Relaxed point defects in ZnBeTe2 (R3m)

Each is one defect in a periodic cell, named by the atoms that it adds and removes. Nearby atoms may have rearranged, and its site needn't be the most stable one. Unless it was free, the lattice is the bulk crystal's, which may come from another functional.

One interstitial H atom (Be12HTe24Zn12, charge +1), loosely relaxed in r2SCAN:
49
Lattice="-8.3279 2.4041 -6.8212 -2.082 -8.4142 -6.8212 -10.4099 1.202 6.8212" pbc="T T T"
H -10.518 -6.034 -12.409
Te -10.451 -6 -10.713
Be -10.438 -3.479 -10.197
Te -4.264 -7.138 -7.83
Te -14.597 -3.583 -7.801
Te -10.432 -3.583 -7.77
Te -6.26 -3.583 -7.81
Te -8.345 -0.078 -7.829
Zn -16.661 -4.819 -6.835
Zn -12.533 -4.787 -6.81
Zn -8.331 -4.779 -6.823
Zn -4.175 -4.748 -6.796
Zn -10.473 -1.172 -6.787
Te -16.69 -4.787 -4.209
Te -12.519 -4.788 -4.187
Te -8.339 -4.785 -4.202
Te -4.196 -4.785 -4.174
Te -18.762 -1.2 -4.202
Te -14.605 -1.189 -4.185
Te -10.438 -1.195 -4.168
Te -6.266 -1.194 -4.18
Te -12.523 2.421 -4.172
Be -14.615 -5.977 -3.464
Be -10.409 -5.979 -3.476
Be -6.274 -5.99 -3.418
Be -16.671 -2.385 -3.431
Be -12.529 -2.389 -3.43
Be -8.346 -2.393 -3.419
Be -4.179 -2.381 -3.416
Be -14.607 1.21 -3.435
Be -6.181 1.164 -3.382
Be -10.533 1.16 -3.347
Te -10.364 -5.951 -1.027
Te -12.52 -2.38 -0.987
Te -8.349 -2.388 -0.98
Te -4.199 -2.39 -0.976
Te -14.591 1.212 -0.993
Te -6.27 1.218 -0.954
Te -10.453 1.213 -0.932
Zn -10.449 -3.558 -0.005
Zn -6.284 -3.594 0.011
Zn -16.637 0.009 0.017
Zn -12.545 0.004 0.024
Zn -8.363 0.002 0.008
Zn -4.199 -0.017 0.027
Te -12.522 0.015 2.648
Te -8.355 0.012 2.634
Be -10.432 -1.208 3.359
Zn -10.438 1.216 6.126

One interstitial H atom (Be12HTe24Zn12, charge -1), loosely relaxed in r2SCAN:
49
Lattice="-8.3279 2.4041 -6.8212 -2.082 -8.4142 -6.8212 -10.4099 1.202 6.8212" pbc="T T T"
Te -10.416 -6.043 -11.051
Be -10.417 -3.708 -10.301
Te -4.159 -7.174 -7.841
Te -14.572 -3.573 -7.824
Te -10.399 -3.581 -7.817
Te -6.255 -3.542 -7.825
Te -8.356 0.025 -7.787
Zn -16.654 -4.784 -6.838
Zn -12.485 -4.772 -6.833
Zn -8.321 -4.781 -6.83
Zn -6.265 -1.154 -6.77
Zn -10.405 -1.173 -6.714
Te -4.144 -4.88 -4.229
Te -16.667 -4.768 -4.208
Te -12.469 -4.759 -4.204
Te -8.299 -4.722 -4.197
Te -18.775 -1.276 -4.242
Te -6.28 -1.167 -4.187
Te -14.594 -1.143 -4.199
Te -12.461 2.442 -4.21
Te -10.451 -1.188 -4.12
Be -10.33 -5.992 -3.486
Be -14.562 -5.921 -3.454
Be -6.268 1.176 -3.489
Be -14.573 1.317 -3.482
Be -6.247 -5.972 -3.446
Be -16.661 -2.365 -3.448
Be -12.529 -2.369 -3.437
Be -8.311 -2.3 -3.444
Be -10.402 1.229 -3.444
Be -3.293 -2.819 -3.157
H -2.105 -3.466 -2.714
Te -10.39 -5.969 -1.026
Te -12.511 -2.376 -0.993
Te -8.315 -2.338 -0.984
Te -14.595 1.24 -1.024
Te -10.37 1.248 -1.005
Te -6.234 1.252 -1.036
Te -4.143 -2.381 -0.93
Zn -12.484 -7.171 -0.05
Zn -12.492 0.056 -0.111
Zn -14.606 -3.569 -0.028
Zn -10.4 -3.569 -0.048
Zn -6.263 -3.581 -0.014
Zn -4.171 0.049 -0.032
Zn -8.276 0.064 0.052
Te -12.488 0.168 2.504
Te -8.263 0.08 2.623
Be -11.324 -1.632 3.66

One interstitial H atom (Be23HTe46Zn23, atomic moments summing to 0.6 μB), relaxed in r2SCAN:
93
Lattice="0 2.4041 13.6425 12.4919 -2.4041 6.8212 10.4099 10.8183 0" pbc="T T T"
H 10.455 10.859 1.138
Te 4.148 -0.005 2.62
Te 6.241 3.605 2.618
Te 8.331 7.222 2.626
Te 12.486 7.214 2.624
Te 10.408 10.81 3.109
Be 4.159 2.396 3.37
Be 8.32 2.407 3.376
Be 6.248 6.008 3.368
Be 10.405 6.006 3.376
Be 12.53 9.583 3.47
Te 10.353 -1.161 5.737
Te 4.17 2.403 5.81
Te 8.332 2.408 5.826
Te 12.492 2.414 5.828
Te 6.262 6.017 5.808
Te 10.418 6.002 5.814
Te 14.582 6.01 5.824
Te 16.668 9.62 5.825
Te 8.294 9.594 5.905
Te 12.533 9.586 5.896
Zn 2.093 1.2 6.8
Zn 6.25 1.203 6.804
Zn 10.418 1.204 6.807
Zn 14.56 1.199 6.806
Zn 4.179 4.812 6.764
Zn 8.333 4.813 6.811
Zn 12.499 4.815 6.819
Zn 16.659 4.81 6.814
Zn 10.415 8.392 6.804
Zn 14.62 8.394 6.85
Zn 18.749 8.413 6.813
Te 2.09 1.199 9.424
Te 6.246 1.199 9.435
Te 10.412 1.194 9.446
Te 14.565 1.187 9.45
Te 4.185 4.825 9.385
Te 8.323 4.805 9.441
Te 12.494 4.802 9.447
Te 16.657 4.804 9.445
Te 10.414 8.381 9.425
Te 14.589 8.402 9.474
Te 18.746 8.41 9.453
Be 2.116 3.627 10.123
Be 10.408 10.781 10.138
Be 8.323 -0.002 10.2
Be 6.238 3.605 10.183
Be 10.405 3.605 10.191
Be 14.572 3.597 10.192
Be 8.326 7.207 10.21
Be 12.496 7.202 10.21
Be 16.661 7.203 10.216
Be 14.574 10.815 10.197
Be 12.483 0.041 10.295
Be 20.776 7.186 10.3
Te 2.156 3.649 12.538
Te 8.329 0.005 12.641
Te 6.235 3.615 12.628
Te 10.409 3.618 12.633
Te 14.582 3.615 12.635
Te 10.417 10.755 12.557
Te 14.584 10.818 12.644
Te 12.492 0.047 12.722
Te 8.326 7.224 12.655
Te 12.493 7.215 12.657
Te 16.663 7.212 12.659
Zn 4.162 2.398 13.623
Zn 8.315 2.419 13.6
Zn 6.244 6.013 13.627
Zn 10.401 6.018 13.63
Zn 14.572 6.012 13.634
Zn 8.328 9.638 13.636
Zn 12.5 9.63 13.631
Zn 16.661 9.617 13.637
Zn 20.811 9.622 13.639
Zn 12.49 2.46 13.653
Zn 18.706 5.985 13.682
Te 8.296 2.421 16.226
Te 12.489 2.425 16.266
Te 10.405 6.011 16.263
Te 14.567 6.01 16.267
Te 18.725 5.999 16.302
Te 16.654 9.618 16.269
Te 20.809 9.619 16.263
Be 6.236 1.203 17.017
Be 10.37 1.227 16.96
Be 12.483 4.815 17.027
Be 16.644 4.804 17.031
Be 14.57 8.414 17.019
Be 18.733 8.413 17.024
Te 16.649 4.809 19.478
Te 18.737 8.423 19.47
Zn 12.505 0.011 19.987
